Relaxed crystal structures

BaLa2MnS5 (I4/mcm), relaxed in r2SCAN:
{"group": "I4/mcm", "cell": {"a": 8.023, "c": 13.817}, "sites": [["Ba", "4a", 0, 0, 0.25], ["La", "8h", 0.1627, 0.6627, 0], ["Mn", "4b", 0, 0.5, 0.25], ["S", "4c", 0, 0, 0], ["S", "16l", 0.1514, 0.6514, 0.6354]]}

KLa2MnS5 (I4/mcm), relaxed in r2SCAN:
{"group": "I4/mcm", "cell": {"a": 8.039, "c": 13.705}, "sites": [["K", "4a", 0, 0, 0.25], ["La", "8h", 0.1642, 0.6642, 0], ["Mn", "4b", 0, 0.5, 0.25], ["S", "4c", 0, 0, 0], ["S", "16l", 0.1429, 0.6429, 0.6338]]}

La3MnN5 (I4/mcm), relaxed in r2SCAN:
{"group": "I4/mcm", "cell": {"a": 6.888, "c": 11.131}, "sites": [["La", "4a", 0, 0, 0.25], ["La", "8h", 0.1762, 0.6762, 0], ["Mn", "4b", 0, 0.5, 0.25], ["N", "4c", 0, 0, 0], ["N", "16l", 0.1403, 0.6403, 0.6567]]}

La3CoN5 (I4/mcm), relaxed in r2SCAN:
{"group": "I4/mcm", "cell": {"a": 6.904, "c": 11.032}, "sites": [["La", "4a", 0, 0, 0.25], ["La", "8h", 0.1765, 0.6765, 0], ["Co", "4b", 0, 0.5, 0.25], ["N", "4c", 0, 0, 0], ["N", "16l", 0.1394, 0.6394, 0.6544]]}

La3MnN4H (I4/mcm), relaxed in r2SCAN:
{"group": "I4/mcm", "cell": {"a": 6.72, "c": 11.538}, "sites": [["La", "4a", 0, 0, 0.25], ["La", "8h", 0.1647, 0.6647, 0], ["Mn", "4b", 0, 0.5, 0.25], ["H", "4c", 0, 0, 0], ["N", "16l", 0.1437, 0.6437, 0.6436]]}

La3FeN4H (I4/mcm), relaxed in r2SCAN:
{"group": "I4/mcm", "cell": {"a": 6.739, "c": 11.489}, "sites": [["La", "4a", 0, 0, 0.25], ["La", "8h", 0.1635, 0.6635, 0], ["Fe", "4b", 0, 0.5, 0.25], ["H", "4c", 0, 0, 0], ["N", "16l", 0.1476, 0.6476, 0.6433]]}

La3FeN5 (I4/mcm), relaxed in r2SCAN:
{"group": "I4/mcm", "cell": {"a": 6.891, "c": 11.109}, "sites": [["La", "4a", 0, 0, 0.25], ["La", "8h", 0.1764, 0.6764, 0], ["Fe", "4b", 0, 0.5, 0.25], ["N", "4c", 0, 0, 0], ["N", "16l", 0.1396, 0.6396, 0.6559]]}

LaFeNi8Si4 (I4/mcm), relaxed in r2SCAN:
{"group": "I4/mcm", "cell": {"a": 7.824, "c": 11.377}, "sites": [["La", "4a", 0, 0, 0.25], ["Ni", "16k", 0.067, 0.2069, 0], ["Ni", "16l", 0.1291, 0.6291, 0.3152], ["Fe", "4d", 0, 0.5, 0], ["Si", "16l", 0.1741, 0.6741, 0.1162]]}

LaFeNi8Ga4 (I4/mcm), relaxed in r2SCAN:
{"group": "I4/mcm", "cell": {"a": 8.015, "c": 11.649}, "sites": [["La", "4a", 0, 0, 0.25], ["Ni", "16k", 0.0601, 0.2074, 0], ["Ni", "16l", 0.1122, 0.6122, 0.3226], ["Fe", "4d", 0, 0.5, 0], ["Ga", "16l", 0.1849, 0.6849, 0.1228]]}

LaFeNi8Zn4 (I4/mcm), relaxed in r2SCAN:
{"group": "I4/mcm", "cell": {"a": 8.021, "c": 11.547}, "sites": [["La", "4a", 0, 0, 0.25], ["Ni", "16k", 0.0582, 0.2063, 0], ["Ni", "16l", 0.1087, 0.6087, 0.3238], ["Fe", "4d", 0, 0.5, 0], ["Zn", "16l", 0.1864, 0.6864, 0.1227]]}

LaCo4Ni5Zn4 (I4/mcm), relaxed in r2SCAN:
{"group": "I4/mcm", "cell": {"a": 7.948, "c": 11.691}, "sites": [["La", "4a", 0, 0, 0.25], ["Co", "16k", 0.0625, 0.1966, 0], ["Ni", "16l", 0.1124, 0.6124, 0.3252], ["Ni", "4d", 0, 0.5, 0], ["Zn", "16l", 0.18, 0.68, 0.125]]}

LaFeTh2N5 (I4/mcm), relaxed in r2SCAN:
{"group": "I4/mcm", "cell": {"a": 6.819, "c": 11.271}, "sites": [["La", "4a", 0, 0, 0.25], ["Th", "8h", 0.1759, 0.6759, 0], ["Fe", "4b", 0, 0.5, 0.25], ["N", "4c", 0, 0, 0], ["N", "16l", 0.1429, 0.6429, 0.6415]]}

LaCo8BeSi4 (I4/mcm), relaxed in r2SCAN:
{"group": "I4/mcm", "cell": {"a": 7.673, "c": 11.506}, "sites": [["La", "4a", 0, 0, 0.25], ["Co", "16k", 0.0615, 0.2024, 0], ["Co", "16l", 0.1206, 0.6206, 0.3229], ["Be", "4d", 0, 0.5, 0], ["Si", "16l", 0.1721, 0.6721, 0.1244]]}

TlLa2MnS5 (I4/mcm), relaxed in r2SCAN:
{"group": "I4/mcm", "cell": {"a": 8.058, "c": 13.7}, "sites": [["Tl", "4a", 0, 0, 0.25], ["La", "8h", 0.1645, 0.6645, 0], ["Mn", "4b", 0, 0.5, 0.25], ["S", "4c", 0, 0, 0], ["S", "16l", 0.1422, 0.6422, 0.6333]]}
